Relaxed surfaces of Mn4B6O13 (I-43m)

Miller indices refer to the conventional cell with roughly a = 7.6 Å. A slab's termination, or an adsorbate's site, needn't be the most stable one. Unless it was free, the lattice is the bulk crystal's, which may come from another functional.

A (110) slab (24 B, 16 Mn and 52 O atoms), relaxed in r2SCAN+U with the first 34 atoms held:
92
Lattice="6.594 0 0 -2.2323 12.4458 0 0 0 25.0373" pbc="T T F"
Mn 3.749 1.206 10.848
Mn -0.664 7.429 10.848
O 0.954 1.374 10.864
Mn -0.146 3.12 10.88
O 4.413 3.13 10.864
O 0.62 5.814 10.864
O 3.134 7.597 10.864
Mn 2.035 9.343 10.88
O 0 9.353 10.864
O 2.801 12.037 10.864
B 1.131 0.802 12.211
B 1.116 5.468 12.209
B 3.312 7.025 12.211
B 3.297 11.691 12.209
O 2.561 0.481 12.381
O 0.954 4.012 12.382
O 2.544 5.782 12.405
O 4.741 6.704 12.381
O 3.134 10.235 12.382
O -1.87 12.005 12.405
Mn 3.749 4.111 12.519
Mn -0.664 10.334 12.519
O 4.76 0.04 13.184
O 0.644 1.792 13.19
O 0.347 6.263 13.184
O 2.825 8.015 13.19
B 3.333 0.03 13.553
B 1.131 3.136 13.553
B -1.08 6.253 13.553
B 3.312 9.359 13.553
O 2.561 3.151 13.916
O 5.033 4.91 13.922
O 4.741 9.374 13.916
O 0.62 11.133 13.922
Mn -1.695 11.806 7.297
O 4.521 9.751 7.635
O 0.323 11.347 7.628
O 2.528 2.929 7.816
O 5.147 4.916 7.842
B 3.486 9.295 8.42
B 1.034 12.193 8.432
O 0.629 1.692 8.546
B 1.391 2.922 8.467
B -0.978 5.956 8.481
O 2.924 8.072 8.517
O 2.419 12.333 8.489
O 0.361 6.299 8.614
Mn 3.78 4.015 8.894
Mn -0.528 9.943 9.011
O 0.924 3.966 9.305
O 2.599 5.755 9.347
O 4.779 6.818 9.285
O 2.542 0.424 9.406
O 2.996 10.23 9.354
O -1.902 11.922 9.357
B 1.175 5.499 9.485
B 3.31 7.006 9.474
B 3.238 11.672 9.538
B 1.072 0.768 9.559
Mn 5.97 0.985 14.602
Mn 1.59 7.103 14.635
O 0.395 8.86 14.573
O 3.156 0.91 14.718
O 0.346 3.568 14.716
O -1.265 7.126 14.731
O 2.562 9.847 14.735
B -1.03 8.56 14.842
B 1.116 10.115 14.843
B 3.27 2.365 14.871
O 4.722 2.692 14.865
B 5.54 3.956 14.873
O 2.353 5.967 16.054
O -1.343 8.97 16.249
O 0.858 10.645 16.207
O 2.653 2.639 16.256
O 5.492 4.551 16.289
Mn 3.819 10.432 16.319
O -2.063 12.445 16.276
Mn 2.235 0.056 16.36
Mn 1.345 4.354 16.395
Mn 4.245 6.354 16.477
B 3.498 2.338 17.317
B 5.437 3.605 17.32
B -0.625 8.329 17.347
B 1.325 9.943 17.374
O 3.715 1.037 17.627
O -0.078 2.86 17.613
Mn 5.755 0.922 17.718
O -1.059 7.16 17.757
O 2.526 10.278 17.84
O 4.198 3.364 17.919
O 0.484 8.982 17.879

A (100) slab (18 B, 12 Mn and 39 O atoms), relaxed in r2SCAN+U:
69
Lattice="7.6289 0 0 0 7.6289 0 0 0 25.6565" pbc="T T F"
B 3.814 0 6.884
O 5.04 0.268 6.899
O 2.589 7.361 6.899
Mn 6.493 1.286 7.846
Mn 1.136 6.343 7.846
O 6.406 3.141 7.957
O 1.222 4.488 7.957
O 2.706 2.705 8.553
O 4.923 4.924 8.553
B 5.734 3.768 8.943
B 1.895 3.861 8.943
O 0 0 8.952
B 3.598 2.152 9.395
B 4.031 5.477 9.395
O 4.815 2.675 9.709
O 2.814 4.954 9.709
O 3.176 1.011 10.087
Mn 1.073 1.268 10.119
O 1.121 3.309 10.149
O 6.508 4.32 10.149
Mn 6.556 6.361 10.119
O 4.453 6.617 10.087
B 0 3.814 10.912
B 3.814 0 10.972
O 7.097 2.687 11.737
O 0.532 4.942 11.737
O 4.871 0.61 11.767
Mn 5.085 2.665 11.76
Mn 2.543 4.964 11.76
O 2.758 7.019 11.767
O 1.102 1.07 12.239
O 6.527 6.559 12.239
B 1.923 0 12.828
B 5.706 0 12.828
B 0 1.867 12.828
O 3.814 3.814 12.828
B 0 5.762 12.828
O 6.527 1.07 13.417
O 1.102 6.559 13.417
O 2.757 0.609 13.889
O 0.532 2.687 13.919
Mn 2.544 2.664 13.896
O 7.097 4.941 13.919
Mn 5.085 4.965 13.896
O 4.872 7.02 13.889
B 3.814 0 14.684
B 0 3.814 14.744
Mn 6.555 1.268 15.537
O 6.509 3.309 15.507
O 1.12 4.32 15.507
Mn 1.074 6.361 15.537
O 4.452 1.012 15.569
O 3.177 6.617 15.569
O 2.814 2.675 15.947
O 4.815 4.954 15.947
B 4.031 2.152 16.261
B 3.598 5.477 16.261
O 0 0 16.703
B 1.895 3.768 16.713
B 5.734 3.861 16.713
O 4.923 2.704 17.103
O 2.706 4.925 17.103
O 1.223 3.141 17.699
O 6.406 4.488 17.699
Mn 1.136 1.286 17.81
Mn 6.493 6.342 17.81
B 3.814 0 18.772
O 2.589 0.269 18.757
O 5.039 7.36 18.757

A (110) slab (12 B, 8 Mn and 26 O atoms, net moment 1.4 μB), relaxed in r2SCAN+U with the first 20 atoms held:
46
Lattice="6.594 0 0 -2.1809 6.2229 0 0 0 23.709" pbc="T T F"
B 3.261 0.03 9.846
B 5.463 3.136 9.846
O 2.773 1.374 10.209
O 0.296 3.126 10.215
Mn 3.698 5.278 10.88
O 4.69 2.685 11.018
O 2.492 3.607 10.994
O 0.902 5.377 11.017
B 3.261 2.364 11.188
B 1.065 3.921 11.19
Mn 1.984 0.046 12.519
O 6.543 0.036 12.535
O 3.083 1.792 12.535
O 0.569 3.575 12.535
Mn 5.878 1.96 12.551
B 3.246 2.375 13.88
B 1.05 3.932 13.882
O 4.673 2.703 14.053
O 2.477 3.618 14.076
O 0.88 5.387 14.052
O 4.685 0.794 7.15
Mn 4.331 2.925 7.19
O -1.318 4.588 7.198
Mn 1.733 5.132 7.318
O 2.437 3.299 7.385
B 5.398 0.819 8.409
B -1.171 5.336 8.409
O 0.227 0.409 8.466
O 0.282 5.783 8.648
Mn 1.447 2.097 8.676
O 5.376 2.274 8.716
O 4.685 0.005 9.468
O 4.99 4.494 9.56
Mn 3.598 5.244 14.039
O 2.756 1.397 14.878
O 0.282 3.154 14.882
B 3.224 0.049 15.228
B 5.446 3.156 15.227
O 4.686 0.017 15.602
O 4.927 4.527 15.589
B 5.534 0.935 16.157
B -1.085 5.627 16.152
O 0.269 0.522 16.418
O 5.271 2.245 16.354
Mn 1.599 2.383 16.373
O 0.238 5.81 16.352

A (211) slab (24 B, 16 Mn and 52 O atoms), relaxed in r2SCAN+U with the first 38 atoms held:
92
Lattice="6.594 0 0 0 10.7889 0 0 0 26.6893" pbc="T T F"
O 5.264 1.522 11.131
O 5.264 9.267 11.131
B 3.231 4.048 11.232
B 3.231 6.74 11.232
O 4.658 3.873 11.557
O 4.658 6.916 11.557
O 2.129 0 12.006
Mn 4.165 0 11.987
B 5.426 2.697 12.006
O 0.26 3.068 11.992
O 0.26 7.721 11.992
B 5.426 8.092 12.006
O 0.541 5.394 12.425
O 2.458 3.854 12.473
O 2.458 6.935 12.473
B 1.028 4.048 12.78
B 1.028 6.74 12.78
O 4.93 2.327 13.345
O 4.93 8.462 13.345
O 5.242 0 13.756
Mn 1.423 0 13.915
Mn 3.646 3.719 14.164
O 0.851 3.873 14.233
O 0.851 6.916 14.233
Mn 3.646 7.07 14.164
B 5.411 1.346 14.334
B 5.411 9.443 14.334
O 0.244 1.522 14.659
O 0.244 9.267 14.659
O 2.441 2.327 15.095
B 1.013 2.697 15.108
O 4.31 5.394 15.108
Mn 6.346 5.394 15.09
B 1.013 8.092 15.108
O 2.441 8.462 15.095
O 2.722 0 15.527
O 4.639 1.54 15.575
O 4.639 9.249 15.575
O 0.337 8.383 7.122
O 0.961 10.727 7.592
Mn 5.587 7.179 7.737
Mn 3.553 10.533 7.919
B 0.917 9.241 8.018
O 3.099 3.828 8.059
O 3.52 6.734 8.106
Mn 5.009 4.312 8.221
O 2.402 8.972 8.276
B 1.174 0.98 8.415
O 2.495 1.474 8.431
Mn 2.016 5.456 8.7
O 6.485 5.455 8.822
O 4.704 2.368 8.894
B 3.227 2.701 8.932
B 3.296 7.938 8.869
O 4.639 8.606 8.876
O 4.973 0.051 9.33
O 0.316 1.545 9.345
O 0.282 9.271 9.403
B 5.443 1.38 9.668
B 5.472 9.463 9.694
O 2.759 7.692 10.232
O 2.766 2.992 10.291
O 3.039 5.374 10.639
Mn 5.877 5.424 10.796
Mn 1.485 9.089 11.033
Mn 1.46 1.686 11.15
B 3.214 1.339 15.908
B 3.199 9.488 15.871
O 0.472 3.083 16.439
O 0.528 7.719 16.445
Mn 3.295 5.246 16.847
O 0.981 5.41 16.802
Mn 5.953 9.266 17.226
O 3.109 1.481 17.329
Mn 5.73 1.652 17.358
B 1.006 6.748 17.426
O 3.024 9.251 17.357
B 0.996 4.003 17.463
O 2.378 3.784 17.795
O 2.439 6.954 17.829
B 3.287 8.014 17.836
O 0.041 0.052 18.061
O 4.611 7.788 18.275
B 3.062 2.593 18.361
O 4.57 3.064 18.429
O 4.797 5.431 18.468
B 5.419 6.665 18.496
O 0.122 3.971 18.602
B 5.385 4.128 18.559
O 0.146 6.874 18.589
Mn 1.811 0.474 18.686
O 2.577 2.044 19.51

A (310) slab (30 B, 20 Mn and 65 O atoms, net moment 2 μB), relaxed in r2SCAN+U with the first 40 atoms held:
115
Lattice="7.6289 0 0 -3.8145 12.0553 0 0 0 26.2685" pbc="T T F"
Mn 2.629 3.189 10.998
O -0.569 11.049 11.242
Mn -2.629 11.158 11.206
B 0 1.831 11.329
B 0 7.856 11.328
O 2.721 5.167 11.581
O 1.089 6.903 11.614
O 1.093 1.036 11.919
O 4.908 6.247 11.94
O 3.814 9.67 11.929
O 4.904 0.381 12.245
O 6.536 2.117 12.277
B 3.814 5.452 12.529
B 0 11.483 12.53
O -0.569 8.29 12.616
Mn 4.999 8.181 12.653
O 2.725 2.448 12.93
Mn -1.185 4.094 12.86
O 4.384 4.16 12.954
B 1.911 1.235 13.129
B 5.718 1.235 13.129
O 2.725 0.022 13.328
O 0.569 10.366 13.304
Mn 2.629 10.431 13.398
O 3.245 6.235 13.642
Mn 1.185 6.344 13.605
B 3.814 3.042 13.728
B 0 9.073 13.729
O 6.536 0.353 13.981
O 4.904 2.089 14.013
O 1.093 1.434 14.339
O 0 4.856 14.329
O 1.093 8.278 14.319
O 4.904 7.622 14.644
O -1.093 9.359 14.677
B 0 0.639 14.929
B 3.814 6.67 14.93
O 3.245 3.476 15.016
Mn 1.185 3.368 15.053
Mn -1.185 11.336 15.26
O 1.374 3.611 7.435
O -2.719 9.994 7.515
O -1.065 11.825 7.581
Mn 2.565 1.655 7.839
Mn 1.43 5.63 7.768
O 3.436 5.619 7.911
B 0.365 3.034 8.112
B 4.023 9.186 8.1
O 0.467 1.668 8.168
O 2.688 11.998 8.202
B -1.865 10.964 8.289
O 4.384 7.877 8.373
Mn -1.079 7.98 8.506
Mn 4.765 4.095 8.625
O 2.754 9.596 8.606
B 2.163 10.87 8.703
O -0.615 3.766 8.824
B 3.833 6.545 8.909
B -0.043 0.566 8.96
O -1.078 9.948 9.198
O -2.79 11.678 9.269
O 3.781 2.492 9.408
O 4.987 5.879 9.548
O 1.087 11.02 9.538
O 1.076 5.192 9.832
O 2.747 6.899 9.865
B -0.024 4.271 10.148
B -0.028 10.226 10.142
Mn 4.936 0.989 10.2
O 7.016 1.044 10.244
O -1.085 7.298 10.532
Mn 2.598 8.759 10.629
O 0.588 8.974 10.593
B 1.898 6.027 10.712
B -1.872 6.074 10.746
O 0.564 3.12 10.875
O -1.054 4.867 10.963
O 2.759 9.654 15.296
O -3.25 11.405 15.373
B 1.945 8.441 15.516
B -1.921 8.502 15.544
Mn -1.221 5.77 15.621
O 4.405 5.546 15.658
O 2.725 7.223 15.724
O 7.029 1.418 16.025
Mn 4.952 1.49 16.042
B 3.789 4.304 16.116
B 3.799 10.247 16.098
O -1.068 7.626 16.383
O -2.726 9.349 16.414
O 4.906 3.499 16.727
O 1.161 8.65 16.714
O -0.025 12.046 16.843
O 1.057 2.823 16.998
O 2.74 4.586 17.06
B -0.022 1.893 17.308
B 0.004 7.978 17.333
O 3.195 10.766 17.421
B 5.992 3.652 17.552
O -1.051 4.928 17.637
Mn 0.987 10.45 17.592
Mn 2.748 6.54 17.798
O 0.555 6.672 17.903
B 1.962 3.586 17.977
O 0.497 0.777 18.102
O 6.525 2.526 18.057
B -3.445 11.467 18.137
B 0.205 5.357 18.154
Mn 2.603 0.886 18.346
O -0.426 8.931 18.322
Mn -2.344 8.915 18.512
O 2.763 2.745 18.711
O 1.096 4.55 18.733
O 4.038 7.626 18.711
O -2.445 10.847 18.801

A (321) slab (36 B, 24 Mn and 78 O atoms), relaxed in r2SCAN+U with the first 54 atoms held:
138
Lattice="6.594 0 0 -2.1809 16.478 0 0 0 26.7803" pbc="T T F"
O 3.061 3.216 11.202
O 2.75 5.579 11.237
O 0.277 10.268 11.248
Mn 5.836 3.186 11.359
B 3.231 1.785 11.517
B -1.153 10.02 11.513
O -0.051 14.142 11.515
Mn 1.984 14.145 11.497
O 4.658 1.552 11.803
B 5.426 0.313 12.023
B 3.231 4.429 12.024
O 0.26 0.679 12.08
Mn 1.465 6.792 12.303
O 4.658 4.541 12.376
O 5.264 6.93 12.4
O 2.75 11.605 12.392
O 2.458 1.361 12.7
O 0.541 2.883 12.942
Mn 1.465 10.083 12.934
B 1.028 1.494 13.038
O 0.26 5.249 12.956
B 5.426 5.611 13.039
O 5.264 9.919 12.973
O 3.061 13.812 13.234
O 2.458 4.386 13.28
O 2.75 16.175 13.268
Mn -0.758 13.782 13.39
B 1.028 4.138 13.545
O 2.129 8.26 13.547
Mn 4.165 8.263 13.528
B 3.231 12.381 13.549
O 4.658 12.148 13.834
B -1.168 10.909 14.054
O 0.26 11.275 14.111
B 3.231 15.025 14.055
Mn 3.646 0.91 14.334
O 0.851 1.048 14.431
O 4.93 5.723 14.423
O -1.936 15.137 14.407
O 2.458 11.957 14.731
O 0.851 4.037 15.004
Mn 3.646 4.201 14.965
O 0.541 13.479 14.974
O 0.26 15.845 14.987
B 1.028 12.09 15.069
B -1.168 16.207 15.07
O 5.242 7.93 15.265
O 4.93 10.293 15.299
O 2.458 14.982 15.311
Mn 1.423 7.9 15.421
Mn -0.248 2.381 15.559
O 4.31 2.378 15.578
B 5.411 6.499 15.58
B 1.028 14.734 15.576
O -1.217 15.007 7.174
O 0.292 0.969 7.285
Mn 1.427 15.233 7.517
O 0.352 13.344 7.727
B -1.013 13.848 7.792
B -1.29 16.423 7.935
O 2.483 12.378 8.07
Mn 5.594 2.147 8.189
O 2.369 0.083 8.255
B 1.151 12.312 8.308
O 3.467 2.305 8.436
O 0.316 6.744 8.444
O 4.741 13.112 8.601
O 4.633 0.364 8.855
Mn 5.614 5.396 8.858
O 2.773 14.567 8.899
B 3.273 1.031 8.982
O 3.512 5.099 8.954
B 3.283 13.209 8.957
O 0.964 9.054 9.144
Mn 2.128 3.629 9.205
O 0.543 11.455 9.172
O -1.919 16.049 9.269
O -0.055 3.605 9.44
B 0.92 7.56 9.401
Mn 3.471 8.867 9.472
B 3.27 15.857 9.507
O 2.41 7.235 9.605
B 3.288 6.095 9.937
B 1.049 10.195 9.953
O 4.675 6.691 10.081
O 2.484 10.426 10.345
O 2.775 1 10.388
Mn -0.748 12.622 10.364
O 3.139 12.804 10.379
O 0.29 7.364 10.767
O 4.915 8.806 10.947
Mn -0.69 15.997 10.855
B 5.468 7.422 11.024
O 4.674 11.139 10.965
B 3.25 11.479 11.006
O 3.062 15.782 10.974
O 0.228 6.249 15.934
B 1.003 5.016 16.082
B -1.166 9.156 16.058
O 2.43 5.381 16.184
O 0.266 9.252 16.41
Mn 3.547 11.422 16.41
O 0.921 11.641 16.475
O -1.652 16.32 16.484
O 4.606 6.081 16.795
Mn 3.786 14.603 16.856
Mn 3.209 2.077 17.126
B 3.188 6.242 17.097
O 2.675 7.587 17.104
O 0.827 14.66 17.077
B 0.944 10.301 17.198
O 0.987 2.05 17.284
O 4.645 9.119 17.28
O 2.391 9.943 17.292
O 0.514 4.387 17.366
O 4.382 12.905 17.499
B 0.981 0.584 17.644
B 3.289 8.865 17.729
Mn -0.391 12.417 17.795
B 1.078 15.774 17.8
O 2.389 0.308 18.06
B 0.973 3.27 18.165
O 2.401 15.921 18.272
Mn -0.641 5.866 18.351
O 0.254 10.57 18.456
O 2.978 5.719 18.557
B 5.373 0.509 18.664
O 2.384 3.377 18.656
O 0.098 0.307 18.755
O 4.755 1.755 18.843
B 3.247 4.412 18.799
B 5.37 2.975 19.138
Mn -1.005 9.077 19.099
O 4.578 4.118 19.163
O 3.435 8.677 19.165
O 0.093 3.128 19.306
O -0.009 7.336 19.445
Mn 1.879 7.539 19.363

A (411) slab (36 B, 24 Mn and 78 O atoms, net moment 1.1 μB), relaxed in r2SCAN+U with the first 50 atoms held:
138
Lattice="10.7889 0 0 -5.3944 11.4359 0 0 0 26.0621" pbc="T T F"
O -3.068 9.459 11.247
O 3.068 9.459 11.247
B 4.048 6.394 11.321
B 6.74 6.394 11.321
Mn 5.394 3.772 11.623
O 5.394 9.306 11.739
O -1.522 4.409 11.774
O 1.522 4.409 11.774
O 0 7.663 11.767
O 3.068 0.241 12.026
O 7.721 0.241 12.026
O 3.873 5.108 12.02
O 6.916 5.108 12.02
B -4.048 8.933 12.213
B 4.048 8.933 12.213
Mn 0 5.699 12.301
O 3.854 7.474 12.305
O 6.935 7.474 12.305
O 5.394 0.053 12.506
Mn 1.676 1.7 12.466
Mn 9.113 1.7 12.466
B 2.697 4.49 12.661
B 8.092 4.49 12.661
O 3.068 3.113 13.035
O 7.721 3.113 13.035
B 4.048 0.047 13.109
B 6.74 0.047 13.109
Mn 0 8.862 13.412
O 5.394 2.959 13.528
O 0 1.317 13.556
O -3.873 9.498 13.563
O 3.873 9.498 13.563
O -2.327 5.331 13.815
O 2.327 5.331 13.815
O -1.522 10.197 13.809
O 1.522 10.197 13.809
B 4.048 2.587 14.002
B 6.74 2.587 14.002
O 3.854 1.127 14.094
O 6.935 1.127 14.094
Mn 5.394 10.789 14.09
O 0 5.142 14.295
Mn 3.719 6.789 14.255
Mn 7.07 6.789 14.255
B -2.697 9.579 14.45
B 2.697 9.579 14.45
O -2.327 8.202 14.824
O 2.327 8.202 14.824
B -1.346 5.136 14.898
B 1.346 5.136 14.898
O 0 7.762 7.374
Mn 0 4.727 8.003
B -1.153 7.575 8.102
B 1.153 7.575 8.102
O 3.797 5.313 8.182
O 6.991 5.313 8.182
O 0 10.266 8.225
O -1.57 6.322 8.336
O 1.57 6.322 8.336
O 2.356 1.644 8.452
O 8.433 1.644 8.452
Mn 5.394 6.25 8.648
Mn 3.652 3.044 8.682
Mn 7.137 3.044 8.682
O -1.73 8.68 8.767
O 1.73 8.68 8.767
O 0 1.176 8.915
B -1.131 9.941 8.939
B 1.131 9.941 8.939
B 2.751 5.607 9.08
B 8.038 5.607 9.08
B 1.361 1.422 9.39
B 9.427 1.422 9.39
O 2.257 4.328 9.495
O 8.532 4.328 9.495
O 5.394 2.682 9.85
Mn 5.394 10.459 9.932
O 0 4.298 9.987
O -1.465 10.722 9.985
O 1.465 10.722 9.985
O 1.645 0.016 10.175
O 9.144 0.016 10.175
O -3.082 6.547 10.206
O 3.082 6.547 10.206
Mn 5.394 0.796 10.545
B -1.312 3.815 10.459
B 1.312 3.815 10.459
O 1.409 2.385 10.558
O 9.38 2.385 10.558
O 5.394 6.423 10.712
B -2.704 10.846 10.894
B 2.704 10.846 10.894
Mn -1.815 7.909 10.959
Mn 1.815 7.909 10.959
Mn 0 2.683 15.056
O 3.917 3.103 15.351
O 6.872 3.103 15.351
O 5.394 6.392 15.447
O 0 8.106 15.386
O -1.56 3.857 15.563
O 1.56 3.857 15.563
O -3.055 10.429 15.592
O 3.055 10.429 15.592
B -1.355 7.634 15.779
B 1.355 7.634 15.779
O -1.534 6.225 15.861
O 1.534 6.225 15.861
O 5.394 10.309 16.044
Mn 3.724 0.547 16.108
Mn 7.065 0.547 16.108
B 2.796 3.392 16.255
B 7.993 3.392 16.255
Mn 5.394 4.371 16.328
B -4.066 10.264 16.67
B 4.066 10.264 16.67
O 2.36 1.987 16.82
O 8.429 1.987 16.82
O 0 11.367 16.933
O 0 1.766 17.034
O -1.622 8.252 17.146
O 1.622 8.252 17.146
B 1.294 1.228 17.206
B 9.495 1.228 17.206
O 3.308 4.246 17.236
O 7.481 4.246 17.236
Mn 0 9.523 17.289
Mn 5.394 7.292 17.384
O -3.937 9.001 17.383
O 3.937 9.001 17.383
B -2.95 8.071 17.592
B 2.95 8.071 17.592
O -3.867 11.387 17.586
O 3.867 11.387 17.586
Mn -1.829 5.443 17.92
Mn 1.829 5.443 17.92
O 3.36 6.903 18.103
O 7.429 6.903 18.103
O 0 5.344 18.402
